Relaxed point defects in NaU2Hf4P7 (C2/m)

Each is one defect in a periodic cell, named by the atoms that it adds and removes. Nearby atoms may have rearranged, and its site needn't be the most stable one. Unless it was free, the lattice is the bulk crystal's, which may come from another functional.

One interstitial He atom (HeHf12Na3P21U6, net moment 4.8 μB), relaxed in r2SCAN with the lattice free:
43
Lattice="6.5717 -0.0048 -0.0166 -9.8534 -5.6773 0.0341 2.2486 0.0344 -22.4464" pbc="T T T"
U 2.23 -3.758 -22.431
U 5.514 -1.866 -22.415
Na 8.799 0.026 -22.443
P -2.178 -3.753 -20.661
P 1.112 -1.882 -20.673
P 4.417 0.022 -20.687
Hf 0.042 -3.796 -19.182
Hf 3.325 -1.833 -19.194
Hf 6.598 0.025 -19.205
P -7.653 -5.648 -17.679
P -4.338 -3.739 -17.689
P -1.053 -1.881 -17.701
Na -5.438 -5.651 -15.95
U -2.155 -3.756 -15.961
U 1.129 -1.868 -15.942
P -3.227 -5.653 -14.205
P 0.03 -3.746 -14.216
P 3.316 -1.883 -14.229
Hf -7.569 -5.644 -12.703
Hf -4.357 -3.797 -12.716
Hf -1.08 -1.823 -12.728
P -5.429 -5.645 -11.269
P -2.144 -3.761 -11.274
P 1.132 -1.862 -11.285
Hf 3.352 -1.826 -9.887
Hf -3.301 -5.64 -9.821
Hf 0.07 -3.808 -9.831
P -0.998 -1.906 -8.364
P -7.68 -5.629 -8.319
P -4.324 -3.722 -8.311
He 3.546 -1.595 -7.021
Na -5.405 -5.551 -6.468
U -2.169 -3.773 -6.472
U 1.092 -1.867 -6.528
P -3.266 -5.672 -4.703
P -0.013 -3.755 -4.717
P 3.244 -1.94 -4.618
Hf -4.4 -3.832 -3.187
Hf -1.107 -1.854 -3.214
Hf 2.181 -0.003 -3.227
P -2.181 -3.771 -1.713
P 1.1 -1.901 -1.727
P 4.356 -0.003 -1.735
